Relaxed surfaces of Na4BaGe2Si10B2O30 (P-1)

Miller indices refer to the conventional cell with roughly a = 7.1 Å, b = 9.7 Å, c = 9.7 Å, alpha = 119.5°, beta = 92.0°, gamma = 91.5°. A slab's termination, or an adsorbate's site, needn't be the most stable one. Unless it was free, the lattice is the bulk crystal's, which may come from another functional.

A (100) slab (4 B, 2 Ba, 4 Ge, 8 Na, 60 O and 20 Si atoms), relaxed in r2SCAN:
98
Lattice="9.6943 0 0 -4.8226 8.4055 0 0 0 30.0056" pbc="T T F"
O 2.999 8.184 6.786
Ge 7.74 0.724 8.116
Na 3.394 6.077 8.064
Na -1.029 5.903 8.168
O 7.997 2.369 8.454
O -1.994 7.681 8.668
O 0.073 4.031 9.212
O 2.958 1.856 9.276
O 2.436 4.43 9.404
O 0.939 6.256 9.437
O 4.92 3.627 9.472
O 5.112 6.277 9.461
O 2.649 8.292 9.614
Si 3.266 0.316 9.716
Si -1.301 3.381 9.713
O -2.395 4.574 9.695
Si 3.404 3.245 9.948
B 1.127 4.824 9.871
Si 5.722 4.943 10.019
O 4.905 0.303 10.062
Si 1.246 7.63 10.212
O -1.265 2.536 11.109
O 2.562 0.143 11.233
O 0.967 4.729 11.296
O 3.437 3.152 11.527
Ba 4.716 7.793 11.57
O 5.649 5.081 11.67
O 1.721 7.445 11.75
Si 2.996 0.151 12.814
Si -1.475 2.646 12.757
Si 0.946 4.403 12.833
B 3.334 2.956 12.922
O 6.694 3.08 13.085
Si 5.72 4.404 13.145
O -0.623 7.472 13.052
Si 0.982 7.316 13.202
O 3.6 1.565 13.314
O -0.549 3.895 13.271
O 8.677 1.268 13.427
O 1.976 3.31 13.391
O -3.191 8.151 13.575
O 4.295 3.832 13.658
O 1.192 5.774 13.702
O 4.094 7.056 14.13
O 6.331 5.473 14.182
O 1.621 8.371 14.203
Na 5.347 1.843 14.899
Na 1.113 1.885 14.893
Ge 8.129 0.116 15.006
Ge -3.93 7.059 15
Na -1.148 5.332 15.107
Na 3.085 5.29 15.112
O 7.562 1.701 15.824
O -2.245 7.209 15.803
O 0.105 0.119 15.876
O 3.006 1.401 16.304
O -0.097 3.343 16.348
O 2.567 7.429 16.431
O 2.222 3.864 16.615
O 5.216 5.907 16.579
O 4.748 3.28 16.735
O 0.599 5.61 16.692
Si -1.606 8.265 16.804
Si -1.522 2.771 16.86
O 7.198 4.095 16.921
O -0.001 8.108 16.953
B 0.864 4.219 17.084
Si 3.253 2.772 17.173
Si 5.674 4.529 17.248
Si 1.202 7.024 17.192
O 8.243 2.094 18.335
O -2.345 8.135 18.255
Ba 4.354 7.788 18.436
O 0.761 4.023 18.479
O 3.232 2.446 18.71
O 1.636 7.032 18.772
O 5.464 4.639 18.897
Si -1.87 7.95 19.794
O -0.707 6.872 19.943
Si 8.171 2.232 19.987
B 3.071 2.351 20.134
Si 0.794 3.93 20.057
O 6.593 2.601 20.311
Si 5.499 3.794 20.293
Si 0.932 6.859 20.289
O -3.273 7.289 20.392
O 8.781 0.898 20.545
O -0.721 3.548 20.533
O 3.259 0.919 20.569
O 1.762 2.745 20.602
O 1.241 5.319 20.73
O 4.126 3.144 20.793
O 1.369 7.9 21.337
O 5.895 4.806 21.551
Na 5.227 1.272 21.837
Na 0.804 1.098 21.942
Ge -3.542 6.451 21.89
O -3.623 7.397 23.22

A (100) slab (4 B, 2 Ba, 4 Ge, 8 Na, 60 O and 20 Si atoms), relaxed in r2SCAN:
98
Lattice="9.6943 0 0 -4.8226 8.4055 0 0 0 30.2101" pbc="T T F"
O 9.172 0.465 7.091
Na 1.641 0.907 7.516
Ge 8.123 0.692 8.326
Na -1.313 5.915 8.439
O -1.852 7.958 8.581
O 7.665 2.268 8.831
O 3.009 1.984 9.336
O -0.013 3.882 9.293
O 2.601 7.939 9.372
O 4.843 3.872 9.566
O 2.301 4.505 9.56
O 0.615 6.192 9.622
O 5.433 6.523 9.664
Si 3.384 0.448 9.791
Si -1.386 3.327 9.917
O -2.399 4.577 9.981
B 0.972 4.778 9.981
O 5.001 0.368 10.119
Si 3.364 3.41 10.051
Si 5.732 5.084 10.186
Si 1.218 7.552 10.204
O 2.629 0.186 11.256
O -1.247 2.484 11.312
O 0.78 4.631 11.405
O 3.427 3.178 11.62
O 1.765 7.445 11.746
Ba 4.678 7.826 11.702
O 5.545 5.136 11.833
Si 3.02 0.157 12.859
Si -1.493 2.648 12.942
Si 0.894 4.382 12.947
B 3.314 2.972 13.015
O -0.582 7.492 13.06
O 6.664 3.088 13.195
Si 1.021 7.317 13.213
Si 5.687 4.415 13.275
O 3.589 1.573 13.392
O 1.95 3.301 13.482
O -0.579 3.894 13.479
O 8.682 1.271 13.596
O -3.155 8.119 13.627
O 1.213 5.783 13.739
O 4.264 3.834 13.781
O 4.092 7.055 14.239
O 6.345 5.466 14.304
O 1.643 8.351 14.251
Na 5.341 1.813 14.959
Na 1.149 1.872 15.006
Ge 8.127 0.122 15.109
Ge -3.929 7.052 15.101
Na 3.049 5.303 15.204
Na -1.143 5.362 15.251
O 7.547 1.709 15.906
O 0.106 0.12 15.971
O -2.267 7.229 15.959
O -0.065 3.341 16.429
O 2.985 1.392 16.471
O 5.211 5.904 16.614
O 2.531 7.461 16.583
O 4.777 3.281 16.731
O 2.248 3.874 16.728
O 0.609 5.602 16.818
Si -1.489 2.76 16.935
O 7.229 4.087 17.015
Si -1.645 8.263 16.997
B 0.884 4.203 17.195
O -0.042 8.089 17.15
Si 3.304 2.793 17.263
Si 5.691 4.527 17.268
Si 1.178 7.018 17.351
O 8.348 2.039 18.377
Ba 4.392 7.754 18.508
O -2.389 8.136 18.464
O 0.771 3.997 18.59
O 3.418 2.544 18.805
O 5.446 4.691 18.898
O 1.57 6.988 18.954
Si 8.161 2.091 20.024
Si -1.843 8.028 20.006
O -0.803 6.807 20.091
B 3.227 2.397 20.229
O 6.597 2.598 20.229
Si 0.834 3.765 20.159
Si 5.584 3.848 20.293
Si 0.814 6.726 20.419
O 8.46 0.651 20.546
O 3.584 0.983 20.588
O 1.897 2.669 20.65
O -0.644 3.303 20.644
O -3.225 7.641 20.838
O 4.212 3.293 20.917
O 1.19 5.191 20.874
O 6.228 4.907 21.379
O 1.228 7.622 21.629
Na 5.511 1.259 21.771
Ge 5.769 6.483 21.884
Na 2.557 6.267 22.694
O 4.721 6.71 23.119

A (01-1) slab (4 B, 2 Ba, 4 Ge, 8 Na, 60 O and 20 Si atoms), relaxed in r2SCAN with the first 53 atoms held:
98
Lattice="7.1303 0 0 0.6369 9.6943 0 0 0 32.7587" pbc="T T F"
O 2.167 7.842 12.139
O 5.637 1.781 12.15
O 1.825 3.062 12.221
O 5.932 6.695 12.233
Na 3.658 0.077 12.637
O 4.675 3.73 13.649
O 3.089 5.849 13.617
Si 2.155 7.138 13.608
Si 5.607 2.426 13.662
Si 1.586 2.714 13.786
Si 6.171 7.039 13.811
O 2.025 1.145 13.967
O 5.755 8.592 13.999
O 7.119 2.868 14.131
O 0.643 6.772 14.11
O 5.006 1.238 14.582
O 2.746 8.303 14.593
O 5.416 6.062 14.839
O 2.343 3.62 14.861
B 6.233 9.619 14.937
O 7.656 9.688 14.893
Si 1.445 0.037 15.026
Ge 3.906 4.831 14.965
O 5.764 9.266 16.287
Na 3.62 2 16.366
O 4.741 3.951 16.387
Ba 0.332 4.843 16.379
O 3.053 5.735 16.371
Na 4.174 7.685 16.392
O 2.03 0.42 16.471
Si 6.348 9.648 17.733
B 1.56 0.067 17.821
Ge 3.888 4.854 17.793
O 2.377 3.623 17.92
O 5.451 6.065 17.897
O 0.775 9.692 17.866
O 5.048 1.383 18.166
O 2.788 8.448 18.176
O 7.151 2.914 18.649
O 0.674 6.817 18.628
O 2.038 1.093 18.759
O 5.768 8.541 18.792
Si 1.623 2.647 18.948
Si 6.208 6.972 18.973
O 4.704 3.836 19.142
O 3.119 5.956 19.11
Si 2.186 7.259 19.096
Si 5.639 2.547 19.151
Na 4.136 9.608 20.121
O 1.862 2.99 20.526
O 5.969 6.624 20.537
O 5.627 1.843 20.62
O 2.156 7.904 20.609
O 5.379 4.288 7.788
Na 3.825 2.797 7.992
O 2.66 0.869 8.072
Ba 0.273 0.151 8.186
Si 5.974 4.778 9.13
O 0.49 4.956 9.12
Ge 3.509 0.056 9.425
O 5.227 1.263 9.445
O 2.609 8.491 9.556
O 5.385 6.194 9.739
O 2.357 3.644 9.804
B 1.669 4.86 9.752
O 0.411 1.878 10.282
O 7.425 7.769 10.252
O 5.662 3.743 10.416
O 2.275 5.93 10.359
Si 5.931 2.147 10.598
Si 1.877 7.515 10.584
Si 5.914 7.35 10.743
O 4.989 8.652 10.731
O 2.901 1.163 10.779
Si 1.887 2.387 10.763
Na 4.085 4.916 11.783
Na 3.793 4.799 21.141
O 2.761 1.046 22.014
Si 1.836 2.351 22.049
Si 5.951 7.266 22.043
O 4.944 8.496 21.979
Si 5.885 2.097 22.24
Si 1.865 7.57 22.196
O 2.16 5.964 22.331
O 0.342 1.949 22.466
O 5.48 3.688 22.467
O 7.408 7.759 22.473
O 5.426 5.989 22.911
O 2.422 3.517 23.002
B 6.107 4.781 23.025
O 5.073 1.094 23.137
O 2.672 8.493 23.198
Ge 4.242 9.65 23.198
O 7.317 4.714 23.597
Si 1.814 4.933 23.603
O 2.399 5.472 24.94
O 4.321 9.368 24.888
Na 3.144 7.496 25.343
